Relaxed surfaces of Si3Li6Ge3Rh4Pt8 (C2/m)

Miller indices refer to the conventional cell with roughly a = 14.1 Å, b = 5.7 Å, c = 8.6 Å, beta = 115.0°. A slab's termination, or an adsorbate's site, needn't be the most stable one. Unless it was free, the lattice is the bulk crystal's, which may come from another functional.

A (100) slab with H added as an adsorbate (Ge6HLi12Pt16Rh8Si6), relaxed in RPBE with the first 32 atoms held:
49
Lattice="5.7603 0 0 0 8.7116 0 0 0 25.2915" pbc="T T F"
Li 0 2.217 5.318
Li 0 6.561 5.399
Pt 1.473 0.092 6.138
Pt 4.287 0.092 6.138
Pt 1.493 4.316 6.138
Pt 4.267 4.316 6.138
Ge 2.88 6.56 6.052
Si 2.88 2.208 6.207
Si 0 0.082 8.097
Li 2.88 0.086 8.176
Rh 1.395 2.222 8.157
Rh 4.366 2.222 8.157
Ge 0 4.454 8.173
Rh 1.411 6.641 8.156
Rh 4.349 6.641 8.156
Li 2.88 4.44 8.254
Si 2.88 6.78 10.115
Pt 1.421 0.173 10.216
Pt 4.339 0.173 10.216
Ge 2.88 2.413 10.201
Li 0 6.782 10.292
Li 0 2.429 10.397
Pt 1.432 4.693 10.392
Pt 4.328 4.693 10.392
Li 2.88 0.622 12.394
Pt 1.448 7.07 12.399
Pt 4.313 7.07 12.399
Li 2.88 4.981 12.5
Ge 0 0.638 12.591
Pt 1.459 2.878 12.575
Pt 4.302 2.878 12.575
Si 0 4.983 12.677
Rh 1.486 0.818 14.635
Rh 4.275 0.818 14.635
Li 0 2.967 14.609
Rh 1.474 5.134 14.633
Rh 4.287 5.134 14.633
Li 0 7.319 14.554
Ge 2.88 7.312 14.636
Si 2.88 2.968 14.687
Si 0 0.873 16.586
Pt 1.412 2.964 16.642
Pt 4.349 2.964 16.642
Ge 0 5.176 16.728
Pt 1.37 7.458 16.747
Pt 4.39 7.458 16.747
Li 2.88 5.185 17.384
Li 2.88 0.869 17.485
H 2.88 7.352 17.733

A (100) slab with H added as an adsorbate (Ge6HLi12Pt16Rh8Si6), relaxed in RPBE with the first 32 atoms held:
49
Lattice="5.7603 0 0 0 8.7116 0 0 0 25.2915" pbc="T T F"
Li 0 2.217 5.318
Li 0 6.561 5.399
Pt 1.473 0.092 6.138
Pt 4.287 0.092 6.138
Pt 1.493 4.316 6.138
Pt 4.267 4.316 6.138
Ge 2.88 6.56 6.052
Si 2.88 2.208 6.207
Si 0 0.082 8.097
Li 2.88 0.086 8.176
Rh 1.395 2.222 8.157
Rh 4.366 2.222 8.157
Ge 0 4.454 8.173
Rh 1.411 6.641 8.156
Rh 4.349 6.641 8.156
Li 2.88 4.44 8.254
Si 2.88 6.78 10.115
Pt 1.421 0.173 10.216
Pt 4.339 0.173 10.216
Ge 2.88 2.413 10.201
Li 0 6.782 10.292
Li 0 2.429 10.397
Pt 1.432 4.693 10.392
Pt 4.328 4.693 10.392
Li 2.88 0.622 12.394
Pt 1.448 7.07 12.399
Pt 4.313 7.07 12.399
Li 2.88 4.981 12.5
Ge 0 0.638 12.591
Pt 1.459 2.878 12.575
Pt 4.302 2.878 12.575
Si 0 4.983 12.677
Rh 1.482 0.802 14.634
Rh 4.277 0.827 14.642
Li 0.001 2.969 14.61
Rh 1.469 5.138 14.634
Rh 4.278 5.143 14.628
Li 0.032 7.324 14.569
Ge 2.898 7.322 14.63
Si 2.877 2.967 14.687
Si 0.029 0.884 16.581
Pt 1.411 2.981 16.645
Pt 4.346 2.974 16.649
Ge 5.746 5.191 16.686
Pt 4.456 7.485 16.676
Pt 1.529 7.551 16.788
Li 2.855 5.257 17.422
Li 2.924 0.896 17.562
H 1.882 7.01 18.279

A (100) slab with OH added as an adsorbate (Ge6HLi12OPt16Rh8Si6), relaxed in RPBE with the first 32 atoms held:
50
Lattice="5.7603 0 0 0 8.7116 0 0 0 25.2915" pbc="T T F"
Li 0 2.217 5.318
Li 0 6.561 5.399
Pt 1.473 0.092 6.138
Pt 4.287 0.092 6.138
Pt 1.493 4.316 6.138
Pt 4.267 4.316 6.138
Ge 2.88 6.56 6.052
Si 2.88 2.208 6.207
Si 0 0.082 8.097
Li 2.88 0.086 8.176
Rh 1.395 2.222 8.157
Rh 4.366 2.222 8.157
Ge 0 4.454 8.173
Rh 1.411 6.641 8.156
Rh 4.349 6.641 8.156
Li 2.88 4.44 8.254
Si 2.88 6.78 10.115
Pt 1.421 0.173 10.216
Pt 4.339 0.173 10.216
Ge 2.88 2.413 10.201
Li 0 6.782 10.292
Li 0 2.429 10.397
Pt 1.432 4.693 10.392
Pt 4.328 4.693 10.392
Li 2.88 0.622 12.394
Pt 1.448 7.07 12.399
Pt 4.313 7.07 12.399
Li 2.88 4.981 12.5
Ge 0 0.638 12.591
Pt 1.459 2.878 12.575
Pt 4.302 2.878 12.575
Si 0 4.983 12.677
Li 0.002 7.338 14.519
Li 0 2.991 14.619
Rh 1.488 5.138 14.617
Rh 4.294 5.142 14.581
Ge 2.869 7.364 14.576
Rh 1.475 0.853 14.679
Si 2.852 2.95 14.659
Rh 4.308 0.876 14.759
Pt 4.269 3.163 16.598
Pt 4.339 7.363 16.576
Pt 1.378 7.49 16.643
Pt 1.381 2.973 16.657
Ge 0.024 5.239 16.715
Si 5.757 0.851 16.794
Li 2.816 5.259 17.428
Li 3.071 0.835 17.682
O 5.038 0.968 18.431
H 5.357 1.775 18.876

A (100) slab with OH added as an adsorbate (Ge6HLi12OPt16Rh8Si6), relaxed in RPBE with the first 32 atoms held:
50
Lattice="5.7603 0 0 0 8.7116 0 0 0 25.2915" pbc="T T F"
Li 0 2.217 5.318
Li 0 6.561 5.399
Pt 1.473 0.092 6.138
Pt 4.287 0.092 6.138
Pt 1.493 4.316 6.138
Pt 4.267 4.316 6.138
Ge 2.88 6.56 6.052
Si 2.88 2.208 6.207
Si 0 0.082 8.097
Li 2.88 0.086 8.176
Rh 1.395 2.222 8.157
Rh 4.366 2.222 8.157
Ge 0 4.454 8.173
Rh 1.411 6.641 8.156
Rh 4.349 6.641 8.156
Li 2.88 4.44 8.254
Si 2.88 6.78 10.115
Pt 1.421 0.173 10.216
Pt 4.339 0.173 10.216
Ge 2.88 2.413 10.201
Li 0 6.782 10.292
Li 0 2.429 10.397
Pt 1.432 4.693 10.392
Pt 4.328 4.693 10.392
Li 2.88 0.622 12.394
Pt 1.448 7.07 12.399
Pt 4.313 7.07 12.399
Li 2.88 4.981 12.5
Ge 0 0.638 12.591
Pt 1.459 2.878 12.575
Pt 4.302 2.878 12.575
Si 0 4.983 12.677
Li 0 7.329 14.517
Li 0 2.986 14.611
Rh 1.477 5.135 14.595
Rh 4.283 5.135 14.595
Ge 2.88 7.357 14.577
Rh 1.459 0.849 14.72
Rh 4.301 0.849 14.72
Si 2.88 2.943 14.656
Pt 1.433 3.03 16.616
Pt 4.327 3.03 16.616
Pt 1.4 7.399 16.608
Pt 4.361 7.399 16.608
Ge 0 5.209 16.71
Si 0 0.863 16.819
Li 2.88 5.224 17.422
Li 2.88 0.834 17.499
O 0 0.895 18.564
H 0 8.693 18.906

A (100) slab with OH added as an adsorbate (Ge6HLi12OPt16Rh8Si6), relaxed in RPBE with the first 32 atoms held:
50
Lattice="5.7603 0 0 0 8.7116 0 0 0 25.2915" pbc="T T F"
Li 0 2.217 5.318
Li 0 6.561 5.399
Pt 1.473 0.092 6.138
Pt 4.287 0.092 6.138
Pt 1.493 4.316 6.138
Pt 4.267 4.316 6.138
Ge 2.88 6.56 6.052
Si 2.88 2.208 6.207
Si 0 0.082 8.097
Li 2.88 0.086 8.176
Rh 1.395 2.222 8.157
Rh 4.366 2.222 8.157
Ge 0 4.454 8.173
Rh 1.411 6.641 8.156
Rh 4.349 6.641 8.156
Li 2.88 4.44 8.254
Si 2.88 6.78 10.115
Pt 1.421 0.173 10.216
Pt 4.339 0.173 10.216
Ge 2.88 2.413 10.201
Li 0 6.782 10.292
Li 0 2.429 10.397
Pt 1.432 4.693 10.392
Pt 4.328 4.693 10.392
Li 2.88 0.622 12.394
Pt 1.448 7.07 12.399
Pt 4.313 7.07 12.399
Li 2.88 4.981 12.5
Ge 0 0.638 12.591
Pt 1.459 2.878 12.575
Pt 4.302 2.878 12.575
Si 0 4.983 12.677
Rh 1.491 0.83 14.637
Rh 4.28 0.844 14.636
Li 5.757 2.981 14.617
Rh 1.46 5.142 14.643
Rh 4.263 5.154 14.615
Li 0.073 7.341 14.575
Ge 2.891 7.333 14.638
Si 2.87 2.987 14.683
Si 0.033 0.938 16.573
Pt 4.511 7.517 16.635
Pt 1.412 3.012 16.66
Pt 4.315 2.99 16.657
Ge 5.689 5.169 16.666
Pt 1.575 7.704 16.782
Li 2.992 0.946 17.647
Li 2.821 5.286 17.768
O 1.972 6.683 18.656
H 1.114 6.646 19.106
